Relaxed structures from a DFT study of SiH3SiH2 adsorbed on Si-terminated C54-TiSi2(111)

They can include metastable forms and reference structures, such as a clean host or a free molecule. Learned potentials proposed many of the starting structures, and made any amorphous part.

A slab (H5Si50Ti24), relaxed in rev-vdW-DF2 with the first 30 atoms held:
79
Lattice="11.8869 0 0 -3.2621 11.4608 0 0 0 25" pbc="T T F"
Si 0.07 2.651 6
Si 6.014 2.651 6
Si 2.945 6.471 6
Si 8.889 6.471 6
Si -0.123 10.292 6
Si 5.82 10.292 6
Si 3.042 1.896 6.934
Si 8.986 1.896 6.934
Si -0.026 5.716 6.934
Si 5.917 5.716 6.934
Si 2.849 9.536 6.934
Si 8.792 9.536 6.934
Ti 5.072 0.384 7.256
Ti 11.016 0.384 7.256
Ti 2.004 4.204 7.256
Ti 7.947 4.204 7.256
Ti -1.065 8.024 7.256
Ti 4.879 8.024 7.256
Ti -0.968 3.448 8.19
Ti 4.975 3.448 8.19
Ti 1.907 7.269 8.19
Ti 7.85 7.269 8.19
Ti -1.162 11.089 8.19
Ti 4.782 11.089 8.19
Si 1.062 1.936 8.512
Si 7.005 1.936 8.512
Si 3.937 5.757 8.512
Si 9.88 5.757 8.512
Si 0.868 9.577 8.512
Si 6.812 9.577 8.512
Si 3.996 1.21 9.464
Si 9.934 1.211 9.455
Si 0.912 5.048 9.452
Si 6.869 5.037 9.455
Si 3.804 8.85 9.456
Si -2.147 8.856 9.452
Si 8.869 3.464 9.736
Si -0.157 7.284 9.736
Si 5.798 7.275 9.728
Si 2.726 11.091 9.728
Si 8.66 11.092 9.722
Si 2.888 3.465 9.758
Si -0.037 2.726 10.509
Si 5.933 2.72 10.505
Si 2.817 6.505 10.524
Si 8.77 6.521 10.542
Si -0.245 10.339 10.538
Si 5.699 10.342 10.538
Ti 1.979 1.175 11.109
Ti 7.926 1.181 11.126
Ti -1.076 5.007 11.148
Ti 4.873 5.003 11.14
Ti 1.797 8.825 11.13
Ti 7.738 8.826 11.118
Ti 4.934 0.44 11.892
Ti 10.855 0.446 11.886
Ti 7.794 4.292 11.883
Ti -1.234 8.101 11.894
Ti 4.759 8.114 11.877
Ti 1.835 4.294 12.001
Si 9.702 2.752 12.272
Si 0.708 6.599 12.278
Si 6.669 6.579 12.271
Si -2.339 10.4 12.251
Si 3.613 10.387 12.251
Si 3.774 2.696 12.353
Si 0.127 2.574 12.842
Si 6.149 2.611 12.857
Si 9.003 6.446 12.904
Si 3.037 6.567 12.862
Si -0.008 10.274 12.898
Si 5.943 10.262 12.905
H 1.802 4.396 14.076
Si 2.969 3.442 14.447
H 5.46 5.396 15.039
H 2.287 2.347 15.216
Si 4.466 4.614 15.829
H 5.183 3.597 16.657
H 3.721 5.537 16.74

A slab (H5Si50Ti24), relaxed in rev-vdW-DF2 with the first 30 atoms held:
79
Lattice="11.8869 0 0 -3.2621 11.4608 0 0 0 25" pbc="T T F"
Si 0.07 2.651 6
Si 6.014 2.651 6
Si 2.945 6.471 6
Si 8.889 6.471 6
Si -0.123 10.292 6
Si 5.82 10.292 6
Si 3.042 1.896 6.934
Si 8.986 1.896 6.934
Si -0.026 5.716 6.934
Si 5.917 5.716 6.934
Si 2.849 9.536 6.934
Si 8.792 9.536 6.934
Ti 5.072 0.384 7.256
Ti 11.016 0.384 7.256
Ti 2.004 4.204 7.256
Ti 7.947 4.204 7.256
Ti -1.065 8.024 7.256
Ti 4.879 8.024 7.256
Ti -0.968 3.448 8.19
Ti 4.975 3.448 8.19
Ti 1.907 7.269 8.19
Ti 7.85 7.269 8.19
Ti -1.162 11.089 8.19
Ti 4.782 11.089 8.19
Si 1.062 1.936 8.512
Si 7.005 1.936 8.512
Si 3.937 5.757 8.512
Si 9.88 5.757 8.512
Si 0.868 9.577 8.512
Si 6.812 9.577 8.512
Si 6.867 5.027 9.446
Si 4 1.205 9.46
Si 9.937 1.209 9.456
Si 0.934 5.034 9.456
Si 3.804 8.85 9.461
Si -2.158 8.855 9.451
Si 2.923 3.449 9.733
Si 8.863 3.456 9.722
Si -0.159 7.277 9.744
Si 5.8 7.271 9.721
Si 2.732 11.09 9.728
Si 8.672 11.097 9.737
Si -0.046 2.692 10.543
Si 5.887 2.695 10.545
Si 2.844 6.53 10.545
Si -0.256 10.32 10.528
Si 5.699 10.343 10.542
Si 8.785 6.55 10.6
Ti 1.992 1.177 11.127
Ti 7.934 1.181 11.126
Ti -1.073 4.997 11.113
Ti 4.879 5.006 11.127
Ti 1.798 8.825 11.137
Ti 7.734 8.829 11.118
Ti 10.87 0.449 11.897
Ti 4.953 0.453 11.887
Ti 7.796 4.233 11.886
Ti 1.873 4.255 11.899
Ti 4.765 8.073 11.902
Ti -1.196 8.069 11.983
Si 9.767 2.737 12.238
Si 0.782 6.547 12.203
Si 6.789 6.579 12.217
Si 3.825 2.746 12.256
Si -2.339 10.393 12.268
Si 3.627 10.377 12.261
Si 0.21 2.609 12.908
Si 6.16 2.594 12.914
Si 3.103 6.409 12.909
Si 5.962 10.245 12.902
Si 0.002 10.332 12.868
Si 9.106 6.115 12.994
H -0.786 8.243 13.906
Si -1.815 7.344 14.692
H 7.298 8.733 15.33
H -0.871 6.527 15.52
H -2.697 10.176 15.848
Si 8.671 8.776 15.915
H 8.623 8.329 17.338

A slab (H5Si50Ti24), relaxed in rev-vdW-DF2 with the first 30 atoms held:
79
Lattice="11.8869 0 0 -3.2621 11.4608 0 0 0 25" pbc="T T F"
Si 0.07 2.651 6
Si 6.014 2.651 6
Si 2.945 6.471 6
Si 8.889 6.471 6
Si -0.123 10.292 6
Si 5.82 10.292 6
Si 3.042 1.896 6.934
Si 8.986 1.896 6.934
Si -0.026 5.716 6.934
Si 5.917 5.716 6.934
Si 2.849 9.536 6.934
Si 8.792 9.536 6.934
Ti 5.072 0.384 7.256
Ti 11.016 0.384 7.256
Ti 2.004 4.204 7.256
Ti 7.947 4.204 7.256
Ti -1.065 8.024 7.256
Ti 4.879 8.024 7.256
Ti -0.968 3.448 8.19
Ti 4.975 3.448 8.19
Ti 1.907 7.269 8.19
Ti 7.85 7.269 8.19
Ti -1.162 11.089 8.19
Ti 4.782 11.089 8.19
Si 1.062 1.936 8.512
Si 7.005 1.936 8.512
Si 3.937 5.757 8.512
Si 9.88 5.757 8.512
Si 0.868 9.577 8.512
Si 6.812 9.577 8.512
Si 3.982 1.228 9.454
Si 9.939 1.216 9.455
Si 0.922 5.035 9.452
Si 6.873 5.03 9.455
Si -2.146 8.851 9.454
Si 3.802 8.851 9.463
Si 2.912 3.463 9.736
Si 8.865 3.454 9.727
Si -0.157 7.27 9.722
Si 5.795 7.27 9.727
Si 8.674 11.103 9.736
Si 2.695 11.107 9.757
Si -0.049 2.7 10.54
Si 5.886 2.688 10.521
Si 2.822 6.519 10.538
Si 8.768 6.521 10.538
Si -0.232 10.365 10.511
Si 5.738 10.363 10.511
Ti 1.991 1.186 11.147
Ti 7.944 1.189 11.134
Ti -1.08 5.005 11.118
Ti 4.865 5.005 11.129
Ti 1.786 8.816 11.11
Ti 7.732 8.821 11.123
Ti 10.86 0.47 11.884
Ti 1.834 4.28 11.892
Ti 7.827 4.29 11.879
Ti -1.227 8.085 11.884
Ti 4.743 8.077 11.891
Ti 4.908 0.472 12.002
Si 6.685 6.566 12.248
Si 3.775 2.777 12.276
Si 9.738 2.757 12.277
Si 0.73 6.58 12.25
Si 3.596 10.34 12.32
Si -2.377 10.391 12.27
Si -0.064 10.21 12.843
Si 0.186 2.624 12.902
Si 6.1 2.748 12.86
Si 9.014 6.438 12.905
Si 3.062 6.451 12.898
Si 5.97 10.234 12.866
H 4.879 0.522 14.106
Si 2.898 11.168 14.419
H 7.109 0.683 15.051
H 1.435 8.44 15.204
Si 2.292 9.447 15.897
H 3.548 8.789 16.368
H 1.557 9.991 17.08

A slab (H5Si50Ti24), relaxed in rev-vdW-DF2 with the first 30 atoms held:
79
Lattice="11.8869 0 0 -3.2621 11.4608 0 0 0 25" pbc="T T F"
Si 0.07 2.651 6
Si 6.014 2.651 6
Si 2.945 6.471 6
Si 8.889 6.471 6
Si -0.123 10.292 6
Si 5.82 10.292 6
Si 3.042 1.896 6.934
Si 8.986 1.896 6.934
Si -0.026 5.716 6.934
Si 5.917 5.716 6.934
Si 2.849 9.536 6.934
Si 8.792 9.536 6.934
Ti 5.072 0.384 7.256
Ti 11.016 0.384 7.256
Ti 2.004 4.204 7.256
Ti 7.947 4.204 7.256
Ti -1.065 8.024 7.256
Ti 4.879 8.024 7.256
Ti -0.968 3.448 8.19
Ti 4.975 3.448 8.19
Ti 1.907 7.269 8.19
Ti 7.85 7.269 8.19
Ti -1.162 11.089 8.19
Ti 4.782 11.089 8.19
Si 1.062 1.936 8.512
Si 7.005 1.936 8.512
Si 3.937 5.757 8.512
Si 9.88 5.757 8.512
Si 0.868 9.577 8.512
Si 6.812 9.577 8.512
Si 3.996 1.211 9.463
Si 9.935 1.211 9.454
Si 0.914 5.048 9.454
Si 6.87 5.037 9.455
Si 3.804 8.85 9.456
Si -2.147 8.855 9.452
Si 8.868 3.462 9.736
Si -0.157 7.283 9.736
Si 5.797 7.275 9.727
Si 2.726 11.09 9.727
Si 8.661 11.09 9.722
Si 2.889 3.466 9.757
Si -0.038 2.725 10.511
Si 5.932 2.722 10.511
Si 2.819 6.509 10.522
Si 8.77 6.52 10.541
Si -0.247 10.338 10.538
Si 5.699 10.341 10.538
Ti 1.979 1.175 11.11
Ti 7.926 1.179 11.123
Ti -1.077 5.006 11.148
Ti 4.876 5.008 11.135
Ti 1.797 8.825 11.129
Ti 7.739 8.825 11.118
Ti 4.937 0.436 11.891
Ti 10.854 0.444 11.883
Ti 7.792 4.29 11.885
Ti -1.234 8.101 11.893
Ti 4.759 8.11 11.879
Ti 1.84 4.293 12.001
Si 3.616 10.385 12.249
Si 3.787 2.699 12.323
Si 9.702 2.75 12.271
Si 0.707 6.597 12.275
Si 6.67 6.577 12.277
Si -2.339 10.4 12.251
Si 0.128 2.571 12.842
Si 6.16 2.597 12.866
Si 9.005 6.445 12.902
Si 3.031 6.568 12.861
Si -0.008 10.275 12.899
Si 5.946 10.259 12.905
H 1.805 4.345 14.101
Si 3.079 3.522 14.422
H 4.028 4.492 15.059
H 1.622 0.789 15.197
Si 2.448 1.813 15.904
H 3.695 1.172 16.417
H 1.671 2.361 17.058

A slab (H5Si50Ti24), relaxed in rev-vdW-DF2 with the first 30 atoms held:
79
Lattice="11.8869 0 0 -3.2621 11.4608 0 0 0 25" pbc="T T F"
Si 0.07 2.651 6
Si 6.014 2.651 6
Si 2.945 6.471 6
Si 8.889 6.471 6
Si -0.123 10.292 6
Si 5.82 10.292 6
Si 3.042 1.896 6.934
Si 8.986 1.896 6.934
Si -0.026 5.716 6.934
Si 5.917 5.716 6.934
Si 2.849 9.536 6.934
Si 8.792 9.536 6.934
Ti 5.072 0.384 7.256
Ti 11.016 0.384 7.256
Ti 2.004 4.204 7.256
Ti 7.947 4.204 7.256
Ti -1.065 8.024 7.256
Ti 4.879 8.024 7.256
Ti -0.968 3.448 8.19
Ti 4.975 3.448 8.19
Ti 1.907 7.269 8.19
Ti 7.85 7.269 8.19
Ti -1.162 11.089 8.19
Ti 4.782 11.089 8.19
Si 1.062 1.936 8.512
Si 7.005 1.936 8.512
Si 3.937 5.757 8.512
Si 9.88 5.757 8.512
Si 0.868 9.577 8.512
Si 6.812 9.577 8.512
Si 6.857 5.049 9.441
Si 3.99 1.212 9.452
Si 9.928 1.224 9.461
Si 0.923 5.03 9.464
Si -2.146 8.852 9.462
Si 3.797 8.855 9.454
Si 2.925 3.459 9.727
Si 8.831 3.465 9.737
Si -0.149 7.278 9.739
Si 5.788 7.28 9.727
Si 2.724 11.1 9.732
Si 8.654 11.106 9.73
Si -0.032 2.691 10.473
Si 5.895 2.708 10.533
Si 2.824 6.523 10.542
Si 8.761 6.508 10.539
Si -0.22 10.355 10.54
Si 5.701 10.352 10.518
Ti 1.999 1.193 11.133
Ti 7.93 1.184 11.117
Ti 4.867 5.007 11.113
Ti 1.799 8.826 11.129
Ti 7.73 8.82 11.132
Ti -1.088 4.979 11.183
Ti 4.914 0.458 11.889
Ti 1.897 4.307 11.873
Ti 7.764 4.288 11.897
Ti -1.194 8.08 11.904
Ti 4.712 8.092 11.89
Ti 10.894 0.439 11.989
Si -2.296 10.366 12.161
Si 3.795 2.758 12.276
Si 0.741 6.568 12.26
Si 6.667 6.583 12.256
Si 3.588 10.404 12.27
Si 9.629 2.705 12.534
Si 0.151 2.745 12.783
Si 6.123 2.613 12.892
Si 3.085 6.44 12.908
Si 9.007 6.448 12.894
Si 0.016 10.239 12.91
Si 5.903 10.228 12.857
H 11.56 0.059 13.775
Si 9.315 2.338 14.863
Si 10.894 0.605 15.091
H 7.954 1.799 15.192
H 0.269 1.089 15.745
H 9.633 3.45 15.82
H 7.184 10.813 15.78
